Relaxed surfaces of CuTeSrBaScO3 (P4/nmm)

Miller indices refer to the conventional cell with roughly a = 4.1 Å, c = 16.1 Å. A slab's termination, or an adsorbate's site, needn't be the most stable one. Unless it was free, the lattice is the bulk crystal's, which may come from another functional.

A (001) slab (2 Ba, 2 Cu, 6 O, 2 Sc, 2 Sr and 2 Te atoms), relaxed in r2SCAN+rVV10:
16
Lattice="4.1166 0 0 0 4.1166 0 0 0 29.6976" pbc="T T F"
O 1.029 1.029 7.747
Ba 3.087 3.087 7.927
Sc 1.029 1.029 9.705
O 3.087 1.029 10.016
O 1.029 3.087 10.016
Sr 3.087 3.087 11.556
Te 1.029 1.029 13.213
Cu 3.087 1.029 14.849
Cu 1.029 3.087 14.849
Te 3.087 3.087 16.484
Sr 1.029 1.029 18.142
O 3.087 1.029 19.682
O 1.029 3.087 19.682
Sc 3.087 3.087 19.993
Ba 1.029 1.029 21.771
O 3.087 3.087 21.951

A (102) slab (6 Ba, 6 Cu, 18 O, 6 Sc, 6 Sr and 6 Te atoms), relaxed in r2SCAN+rVV10 with the first 22 atoms held:
48
Lattice="4.1166 0 0 0 18.2306 0 0 0 28.1058" pbc="T T F"
Sc 1.029 2.11 11.706
Sr 1.029 11.21 11.698
O 3.087 6.918 11.833
O 1.029 3.876 12.6
Sc 3.087 8.684 12.727
Sr 3.087 17.815 12.735
O 1.029 8.947 12.86
Cu 3.087 14.048 13.135
O 1.029 0.917 13.409
Ba 1.029 6.173 13.763
Te 1.029 15.484 13.862
Te 3.087 11.682 14.244
Ba 3.087 2.762 14.343
O 3.087 8.018 14.697
Cu 1.029 13.118 14.971
O 3.087 18.218 15.246
Sc 1.029 0.251 15.379
Sr 1.029 9.351 15.371
O 3.087 5.059 15.506
O 1.029 2.017 16.273
Sc 3.087 6.825 16.4
Sr 3.087 15.956 16.408
O 3.087 3.712 7.836
Sc 1.029 4.121 8.157
Sr 3.087 1.515 9.049
O 1.029 5.678 9.262
O 1.029 2.775 9.645
Te 1.029 17.355 9.914
Cu 3.087 15.911 10.109
Ba 1.029 8.066 10.174
Te 3.087 13.451 10.415
Ba 3.087 4.664 10.714
O 3.087 9.707 10.945
Cu 1.029 14.815 11.324
O 3.087 1.872 11.532
O 1.029 7.063 16.574
Cu 3.087 12.351 16.782
O 1.029 17.459 17.161
Ba 1.029 4.271 17.392
Te 1.029 13.715 17.691
Ba 3.087 0.869 17.932
Cu 1.029 11.254 17.997
Te 3.087 9.81 18.192
O 3.087 6.16 18.46
O 3.087 3.257 18.844
Sr 1.029 7.421 19.057
Sc 3.087 4.814 19.948
O 1.029 5.223 20.27

A (103) slab (8 Ba, 8 Cu, 24 O, 8 Sc, 8 Sr and 8 Te atoms), relaxed in r2SCAN+rVV10 with the first 24 atoms held:
64
Lattice="4.1166 0 0 0 20.4227 0 0 0 28.8724" pbc="T T F"
Sr 3.087 16.11 12.261
O 3.087 6.12 12.429
Te 3.087 9.806 12.643
O 3.087 3.064 12.693
O 1.029 20.356 12.901
Te 1.029 13.614 12.95
O 1.029 17.3 13.165
Sr 1.029 7.31 13.332
Cu 1.029 11.088 13.617
Sc 3.087 4.64 13.89
O 1.029 4.875 14.068
Ba 3.087 18.947 14.415
Ba 1.029 1.984 14.457
O 3.087 16.055 14.804
Sc 1.029 16.29 14.982
Cu 3.087 9.843 15.256
Sr 3.087 13.621 15.54
O 3.087 3.631 15.708
Te 3.087 7.316 15.922
O 3.087 0.575 15.972
Te 1.029 11.125 16.229
O 1.029 17.867 16.179
O 1.029 14.811 16.443
Sr 1.029 4.82 16.611
O 3.087 0.519 8.119
Ba 1.029 6.814 8.187
Sc 1.029 0.863 8.528
O 3.087 8.482 9.014
Te 3.087 12.239 9.011
Sr 3.087 18.606 8.979
Cu 3.087 14.686 9.344
O 3.087 5.636 9.389
Te 1.029 16.12 9.422
O 1.029 19.716 9.768
O 1.029 2.172 9.898
Sr 1.029 9.858 9.937
Cu 1.029 13.39 10.303
Sc 3.087 7.19 10.641
O 1.029 7.393 10.744
Ba 1.029 4.412 11.092
Ba 3.087 1.033 11.174
O 3.087 18.553 11.485
Cu 3.087 12.418 11.65
Sc 1.029 18.764 11.698
Sc 3.087 2.167 17.175
Cu 1.029 8.513 17.223
O 1.029 2.378 17.388
Ba 1.029 19.898 17.699
Ba 3.087 16.518 17.78
O 3.087 13.538 18.128
Sc 1.029 13.741 18.231
Cu 3.087 7.54 18.569
Sr 3.087 11.073 18.936
O 3.087 18.758 18.974
O 3.087 1.215 19.104
Te 3.087 4.811 19.45
Cu 1.029 6.244 19.529
O 1.029 15.295 19.483
Sr 1.029 2.325 19.893
Te 1.029 8.692 19.861
O 1.029 12.448 19.858
Sc 3.087 20.067 20.344
Ba 3.087 14.117 20.686
O 1.029 20.412 20.753

A (203) slab (12 Ba, 12 Cu, 36 O, 12 Sc, 12 Sr and 12 Te atoms), relaxed in r2SCAN+rVV10 with the first 40 atoms held:
96
Lattice="4.1166 0 0 0 34.7964 0 0 0 28.9366" pbc="T T F"
O 1.029 1.813 12.279
O 3.087 19.212 12.279
Sc 1.029 19.487 12.383
Cu 1.029 14.111 12.544
Cu 3.087 31.509 12.544
Sc 3.087 26.133 12.705
O 3.087 9.01 12.809
O 1.029 26.408 12.809
Ba 3.087 3.747 13.013
O 1.029 21.338 13.086
Te 1.029 33.014 13.115
Sr 1.029 10.407 13.339
Sr 3.087 17.084 13.673
O 3.087 6.153 13.926
Te 3.087 29.274 13.897
Ba 1.029 23.745 14
O 3.087 1.083 14.203
O 1.029 18.481 14.203
Sc 1.029 1.359 14.308
Cu 3.087 13.38 14.468
Cu 1.029 30.779 14.468
Sc 3.087 8.004 14.629
O 1.029 8.28 14.734
O 3.087 25.678 14.734
Ba 3.087 20.414 14.937
O 1.029 3.209 15.01
Te 1.029 14.885 15.04
Sr 1.029 27.074 15.264
Sr 3.087 33.752 15.597
Te 3.087 11.145 15.821
Ba 1.029 5.616 15.924
O 3.087 22.821 15.851
O 1.029 0.352 16.127
O 3.087 17.751 16.127
Sc 1.029 18.026 16.232
Cu 1.029 12.65 16.393
Cu 3.087 30.048 16.393
Sc 3.087 24.672 16.553
O 3.087 7.549 16.658
O 1.029 24.947 16.658
Sr 3.087 1.998 7.942
O 1.029 3.323 8.352
O 3.087 20.681 8.368
Sc 1.029 21.121 8.647
Te 1.029 34.464 8.935
Ba 3.087 5.238 9.305
Cu 3.087 33.05 9.304
O 1.029 22.782 9.585
Sr 3.087 18.633 9.807
Te 3.087 30.643 9.87
Ba 1.029 25.235 10.242
O 3.087 2.529 10.294
O 1.029 19.943 10.271
Sc 1.029 2.776 10.408
O 3.087 7.407 10.367
Cu 1.029 32.071 10.681
Sc 3.087 9.329 10.824
O 3.087 26.938 10.801
O 1.029 9.591 10.905
Te 1.029 16.371 10.878
O 1.029 4.646 11.055
Ba 3.087 21.919 11.146
Cu 3.087 14.972 11.203
Sr 1.029 28.539 11.345
Sr 3.087 0.386 11.725
Te 3.087 12.585 11.852
Ba 1.029 7.079 12.087
O 3.087 24.256 12.058
Ba 3.087 2.284 16.849
O 1.029 19.903 16.879
Te 1.029 31.574 17.085
Sr 1.029 8.977 17.212
Sr 3.087 15.619 17.591
Cu 1.029 29.187 17.734
Ba 1.029 22.24 17.79
O 3.087 4.716 17.882
O 3.087 34.568 18.031
Sc 1.029 0.034 18.112
O 1.029 17.221 18.136
Te 3.087 27.788 18.059
Cu 3.087 12.088 18.255
Sc 3.087 6.586 18.529
O 1.029 1.956 18.57
O 1.029 6.834 18.643
Ba 3.087 18.924 18.695
O 3.087 24.216 18.666
Te 1.029 13.516 19.067
Sr 1.029 25.526 19.13
O 3.087 21.377 19.352
Ba 1.029 4.124 19.632
Cu 1.029 11.109 19.633
Te 3.087 9.695 20.002
Sc 3.087 23.038 20.289
O 3.087 6.04 20.584
O 1.029 23.478 20.569
Sr 1.029 7.364 20.994

A (001) slab (4 Ba, 4 Cu, 12 O, 4 Sc, 4 Sr and 4 Te atoms), relaxed in r2SCAN+rVV10 with the first 18 atoms held:
32
Lattice="4.1166 0 0 0 4.1166 0 0 0 45.9632" pbc="T T F"
Cu 3.087 1.029 14.849
Cu 1.029 3.087 14.849
Te 3.087 3.087 16.458
Sr 1.029 1.029 18.029
O 3.087 1.029 19.523
O 1.029 3.087 19.523
Sc 3.087 3.087 19.818
Ba 1.029 1.029 21.591
O 3.087 3.087 21.798
O 1.029 1.029 24.166
Ba 3.087 3.087 24.372
Sc 1.029 1.029 26.145
O 3.087 1.029 26.44
O 1.029 3.087 26.44
Sr 3.087 3.087 27.934
Te 1.029 1.029 29.505
Cu 3.087 1.029 31.114
Cu 1.029 3.087 31.114
O 1.029 1.029 7.734
Ba 3.087 3.087 7.914
Sc 1.029 1.029 9.691
O 3.087 1.029 10.003
O 1.029 3.087 10.003
Sr 3.087 3.087 11.545
Te 1.029 1.029 13.202
Te 3.087 3.087 32.761
Sr 1.029 1.029 34.418
O 3.087 1.029 35.96
O 1.029 3.087 35.96
Sc 3.087 3.087 36.272
Ba 1.029 1.029 38.049
O 3.087 3.087 38.229
